Relaxed structures: Ba2AuN2

One point defect at a time was put into Ba2AuN2: N vacancy; Ba vacancy. The perfect cell has 30 atoms. Its lattice was held, and the atoms relaxed.

Ba2AuN2 (P-1), relaxed in r2SCAN:
{"group": "P-1", "cell": {"a": 4.346, "b": 7.356, "c": 8.211, "alpha": 78.77, "beta": 74.65, "gamma": 90.0}, "sites": [["Au", "2i", 0.3232, 0.7504, 0.9999], ["Ba", "2i", 0.04, 0.3548, 0.2949], ["Ba", "2i", 0.3349, 0.1455, 0.7049], ["N", "2i", 0.1311, 0.977, 0.4548], ["N", "2i", 0.4144, 0.477, 0.4546]]}

Ba2AuN2 (P-1), relaxed in PBEsol:
{"group": "P-1", "cell": {"a": 4.252, "b": 7.265, "c": 8.108, "alpha": 78.21, "beta": 74.8, "gamma": 90.0}, "sites": [["Au", "2i", 0.3405, 0.2497, 0.0001], ["Ba", "2i", 0.0338, 0.8583, 0.2921], ["Ba", "2i", 0.326, 0.6415, 0.708], ["N", "2i", 0.1335, 0.4774, 0.4544], ["N", "2i", 0.4118, 0.9774, 0.4545]]}

Ba2AuN2 (P-1), relaxed in r2SCAN+D3(BJ)-ATM:
{"group": "P-1", "cell": {"a": 4.312, "b": 7.31, "c": 8.19, "alpha": 78.69, "beta": 74.73, "gamma": 90.0}, "sites": [["Au", "2i", 0.3272, 0.2496, 0.0001], ["Ba", "2i", 0.0375, 0.8544, 0.2945], ["Ba", "2i", 0.332, 0.6453, 0.7056], ["N", "2i", 0.1319, 0.4772, 0.4541], ["N", "2i", 0.4137, 0.9773, 0.4543]]}

A neutral N vacancy in Ba2AuN2 (P-1), 30-atom cell, relaxed in r2SCAN:
29
Lattice="1.4634 -4.346 -7.2091 -6.4545 2.173 -7.1854 7.9179 6.519 -0.0237" pbc="T T T"
Ba -2.808 -1.394 -13.34
Au 2.518 2.934 -12.637
Ba -0.123 1.058 -11.801
N -1.333 -1.611 -10.964
N -1.749 3.241 -10.808
N -2.117 -0.661 -10.638
Ba -3.527 1.374 -9.782
Ba 4.297 3.521 -9.8
Au 1.95 1.196 -9.199
Au 1.834 5.789 -9.043
Ba -0.618 -0.887 -8.265
Ba -0.574 3.474 -8.274
N -2.032 1.494 -7.387
N 5.769 3.741 -7.4
N -2.814 0.572 -7.029
N 4.986 2.819 -7.042
N -2.857 4.927 -7.035
Ba 3.528 0.84 -6.156
Ba 3.573 5.199 -6.165
Au 1.12 -1.476 -5.386
Au 1.004 3.118 -5.231
Ba -1.343 0.792 -4.63
Ba 6.481 2.939 -4.648
N 5.072 4.974 -3.791
N 4.287 5.923 -3.465
Ba 3.076 3.257 -2.628
Au 0.436 1.378 -1.792
Ba 5.762 5.706 -1.089
N 4.347 3.732 -0.186

A neutral N vacancy in Ba2AuN2 (P-1), 30-atom cell, relaxed in r2SCAN+D3(BJ)-ATM:
29
Lattice="1.4628 -4.3125 -7.1624 -6.4379 2.1562 -7.1359 7.9007 6.4687 -0.0264" pbc="T T T"
Ba -2.801 -1.395 -13.251
Au 2.513 2.894 -12.555
Ba -0.12 1.042 -11.721
N -1.319 -1.602 -10.888
N -1.742 3.217 -10.736
N -2.113 -0.658 -10.565
Ba -3.516 1.375 -9.712
Ba 4.283 3.505 -9.738
Au 1.954 1.19 -9.147
Au 1.834 5.767 -8.998
Ba -0.606 -0.873 -8.205
Ba -0.56 3.458 -8.213
N 5.758 3.715 -7.353
N -2.016 1.484 -7.334
N -2.806 0.565 -6.983
N 4.968 2.795 -7.002
N -2.851 4.886 -6.989
Ba 3.513 0.821 -6.123
Ba 3.559 5.153 -6.131
Au 1.119 -1.488 -5.338
Au 0.999 3.089 -5.188
Ba -1.33 0.774 -4.598
Ba 6.469 2.905 -4.624
N 5.066 4.937 -3.771
N 4.272 5.881 -3.448
Ba 3.073 3.239 -2.614
Au 0.439 1.386 -1.782
Ba 5.754 5.675 -1.085
N 4.342 3.707 -0.184

A neutral Ba vacancy in Ba2AuN2 (P-1), 30-atom cell, relaxed in r2SCAN:
29
Lattice="1.4634 -4.346 -7.2091 -6.4545 2.173 -7.1854 7.9179 6.519 -0.0237" pbc="T T T"
Ba -2.971 -1.245 -13.382
Au 2.504 2.968 -12.718
Ba 0.124 0.772 -11.78
N -1.454 -1.54 -11.024
N -1.311 2.816 -10.834
N -2.216 -0.561 -10.728
Ba -3.68 1.425 -9.971
Ba 4.203 3.451 -9.827
Au 1.823 5.734 -9.012
Ba -0.77 -0.765 -8.318
Au 1.959 1.284 -8.19
Ba -0.519 3.381 -8.057
N -2.265 1.535 -7.417
N 5.741 3.756 -7.442
N -3.027 0.594 -7.082
N 5.087 2.782 -7.086
N -2.726 4.893 -6.998
Ba 3.481 5.093 -6.146
Au 1.466 -0.444 -5.913
Au 1.349 2.443 -5.432
Ba -1.506 0.797 -4.672
Ba 6.494 2.997 -4.667
N 5.02 4.91 -3.805
N 4.215 5.851 -3.452
N 4.424 1.552 -3.29
Ba 2.834 3.568 -2.429
Au 0.276 1.428 -1.888
Ba 5.811 5.66 -1.158
N 4.499 3.618 -0.152

A neutral Ba vacancy in Ba2AuN2 (P-1), 30-atom cell, relaxed in PBEsol:
29
Lattice="1.4813 -4.2517 -7.1124 -6.3424 2.1259 -7.0501 7.8238 6.3776 -0.0623" pbc="T T T"
Ba -2.924 -1.182 -13.279
Au 2.568 2.807 -12.633
Ba 0.217 0.752 -11.528
N -1.424 -1.519 -10.922
N -2.167 -0.537 -10.626
N -1.223 2.763 -10.595
Ba -3.623 1.423 -9.86
Ba 4.172 3.389 -9.776
Au 1.846 5.629 -8.832
Ba -0.719 -0.757 -8.225
Ba -0.469 3.314 -7.852
Au 2.046 1.387 -7.796
N 5.713 3.647 -7.406
N -2.263 1.479 -7.347
N -1.826 5.737 -7.146
N -3.016 0.523 -7.04
N 5.115 2.648 -7.017
N -2.618 4.858 -6.803
Ba 3.457 4.858 -6.119
Au 1.386 -0.528 -5.825
Au 1.302 2.261 -5.082
Ba -1.555 0.719 -4.67
Ba 6.486 2.899 -4.603
N 4.98 4.772 -3.789
N 4.175 5.713 -3.45
N 4.405 1.557 -3.192
Au 0.333 1.605 -2.26
Ba 2.86 3.567 -2.32
Ba 5.824 5.604 -1.192

A neutral Ba vacancy in Ba2AuN2 (P-1), 30-atom cell, relaxed in r2SCAN+D3(BJ)-ATM:
29
Lattice="1.4628 -4.3125 -7.1624 -6.4379 2.1562 -7.1359 7.9007 6.4687 -0.0264" pbc="T T T"
Ba -2.968 -1.24 -13.3
Au 2.509 2.921 -12.649
Ba 0.143 0.755 -11.677
N -1.448 -1.537 -10.952
N -1.301 2.797 -10.759
N -2.213 -0.559 -10.66
Ba -3.676 1.424 -9.912
Ba 4.189 3.431 -9.769
Au 1.824 5.706 -8.946
Ba -0.772 -0.761 -8.259
Au 1.955 1.283 -8.14
Ba -0.514 3.372 -7.992
N -2.262 1.528 -7.374
N 5.727 3.71 -7.393
N -3.029 0.586 -7.045
N 5.065 2.737 -7.042
N -2.723 4.876 -6.933
Ba 3.473 5.03 -6.11
Au 1.469 -0.472 -5.883
Au 1.351 2.406 -5.37
Ba -1.5 0.779 -4.651
Ba 6.503 2.968 -4.646
N 5.021 4.868 -3.785
N 4.208 5.806 -3.437
N 4.415 1.55 -3.273
Ba 2.83 3.559 -2.406
Au 0.281 1.449 -1.904
Ba 5.809 5.638 -1.154
N 4.489 3.614 -0.131
